Relaxed surfaces of SiNi3 (P63/mmc)

Miller indices refer to the conventional cell with roughly a = 4.9 Å, c = 4.0 Å. A slab's termination, or an adsorbate's site, needn't be the most stable one. Unless it was free, the lattice is the bulk crystal's, which may come from another functional.

A (0001) slab (18 Ni and 6 Si atoms), relaxed in r2SCAN:
24
Lattice="4.9338 0 0 -2.4669 4.2728 0 0 0 23.865" pbc="T T F"
Ni 0 1.442 7.011
Si 2.467 1.424 7.007
Ni -1.218 3.552 7.011
Ni 1.218 3.552 7.011
Ni 1.238 0.715 8.973
Ni 3.696 0.715 8.973
Si 0 2.849 8.956
Ni 2.467 2.844 8.973
Ni 0 1.437 10.95
Si 2.467 1.424 10.931
Ni -1.222 3.554 10.95
Ni 1.222 3.554 10.95
Ni 1.245 0.719 12.915
Ni 3.689 0.719 12.915
Si 0 2.849 12.934
Ni 2.467 2.835 12.915
Ni 0 1.429 14.892
Si 2.467 1.424 14.909
Ni -1.229 3.558 14.892
Ni 1.229 3.558 14.892
Ni 1.249 0.721 16.854
Ni 3.685 0.721 16.854
Si 0 2.849 16.858
Ni 2.467 2.831 16.854

A (10-10) slab (18 Ni and 6 Si atoms), relaxed in r2SCAN:
24
Lattice="3.954 0 0 0 4.9338 0 0 0 25.3993" pbc="T T F"
Ni 2.965 2.467 7.082
Si 2.965 0 7.15
Ni 0.988 1.206 7.677
Ni 0.988 3.727 7.677
Ni 2.965 1.22 9.174
Ni 2.965 3.714 9.174
Si 0.988 0 9.844
Ni 0.988 2.467 9.855
Ni 2.965 0 11.268
Si 2.965 2.467 11.289
Ni 0.988 1.245 11.978
Ni 0.988 3.688 11.978
Ni 2.965 1.245 13.422
Ni 2.965 3.688 13.422
Ni 0.988 0 14.131
Si 0.988 2.467 14.11
Ni 2.965 2.467 15.544
Si 2.965 0 15.556
Ni 0.988 1.22 16.225
Ni 0.988 3.714 16.225
Ni 2.965 1.206 17.722
Ni 2.965 3.727 17.722
Si 0.988 0 18.249
Ni 0.988 2.467 18.318

A (20-21) slab (36 Ni and 12 Si atoms), relaxed in r2SCAN:
48
Lattice="4.9338 0 0 2.4669 8.9885 0 0 0 23.7022" pbc="T T F"
Ni 4.934 3.486 6.956
Si 2.467 3.739 7.092
Ni 3.705 8.161 7.062
Ni 6.162 8.161 7.062
Ni 2.467 1.386 7.222
Si 4.934 1.148 7.33
Ni 3.731 5.663 7.328
Ni 6.136 5.663 7.328
Si 2.467 7.125 8.803
Ni 1.223 2.669 8.885
Ni 3.71 2.669 8.885
Ni 4.934 7.133 8.884
Ni 1.234 0.258 9.192
Ni 3.7 0.258 9.192
Ni 2.467 4.749 9.238
Si 4.934 4.732 9.151
Ni 2.467 1.643 10.766
Si 4.934 1.644 10.76
Ni 3.715 6.141 10.752
Ni 6.153 6.141 10.752
Ni 2.467 8.213 11.025
Ni 1.221 3.722 11.087
Ni 3.713 3.722 11.087
Si 4.934 8.209 11.069
Ni 1.246 0.621 12.616
Ni 3.688 0.621 12.616
Si 4.934 5.122 12.633
Ni 2.467 5.119 12.677
Si 2.467 2.699 12.942
Ni 4.934 2.7 12.937
Ni 3.715 7.19 12.95
Ni 6.153 7.19 12.95
Ni 1.233 4.085 14.511
Ni 3.701 4.085 14.511
Ni 2.467 8.582 14.464
Si 4.934 8.599 14.551
Ni 1.243 1.674 14.817
Ni 3.69 1.674 14.817
Ni 4.934 6.199 14.818
Si 2.467 6.206 14.899
Si 2.467 3.195 16.372
Ni 3.731 7.668 16.374
Ni 6.136 7.668 16.374
Ni 4.934 2.956 16.48
Si 4.934 0.604 16.61
Ni 3.705 5.17 16.64
Ni 6.162 5.17 16.64
Ni 2.467 0.857 16.746

A (30-31) slab (48 Ni and 16 Si atoms), relaxed in r2SCAN:
64
Lattice="4.9338 0 0 2.4669 12.6081 0 0 0 24.0536" pbc="T T F"
Ni 2.467 1.728 7.084
Si 4.934 1.718 7.15
Ni 3.676 12.277 7.108
Ni 6.191 12.277 7.108
Ni 4.934 7.685 7.678
Ni 3.735 9.882 7.733
Ni 6.133 9.882 7.733
Si 2.467 7.966 7.766
Ni 1.221 3.47 8.245
Ni 3.713 3.47 8.245
Ni 2.467 5.683 8.217
Si 4.934 5.474 8.364
Si 2.467 11.545 8.991
Ni 4.934 11.577 9.044
Ni 1.225 1.109 9.075
Ni 3.709 1.109 9.075
Ni 3.706 7.176 9.719
Ni 6.162 7.176 9.719
Si 4.934 9.244 9.679
Ni 2.467 9.27 9.758
Si 4.934 2.748 10.308
Ni 2.467 2.764 10.315
Ni 1.229 4.831 10.293
Ni 3.705 4.831 10.293
Ni 4.934 0.349 11.001
Si 2.467 0.378 11.032
Ni 3.721 10.872 11.029
Ni 6.147 10.872 11.029
Ni 2.467 6.386 11.744
Si 4.934 6.445 11.706
Ni 3.708 8.519 11.754
Ni 6.16 8.519 11.754
Ni 1.241 2.017 12.3
Ni 3.693 2.017 12.3
Si 2.467 4.091 12.348
Ni 4.934 4.15 12.309
Si 4.934 10.158 13.021
Ni 3.721 12.272 13.024
Ni 6.147 12.272 13.024
Ni 2.467 10.187 13.052
Si 2.467 7.787 13.745
Ni 4.934 7.772 13.738
Ni 1.238 5.705 13.76
Ni 3.696 5.705 13.76
Ni 4.934 1.266 14.296
Ni 1.239 3.36 14.334
Ni 3.695 3.36 14.334
Si 2.467 1.292 14.375
Ni 3.692 9.427 14.979
Ni 6.176 9.427 14.979
Ni 4.934 11.567 15.01
Si 2.467 11.599 15.062
Si 2.467 5.062 15.689
Ni 4.934 4.853 15.837
Ni 3.688 7.066 15.809
Ni 6.18 7.066 15.809
Ni 1.268 0.654 16.321
Ni 3.666 0.654 16.321
Si 4.934 2.57 16.288
Ni 2.467 2.851 16.376
Si 2.467 8.818 16.904
Ni 3.676 10.867 16.945
Ni 6.191 10.867 16.945
Ni 4.934 8.808 16.97
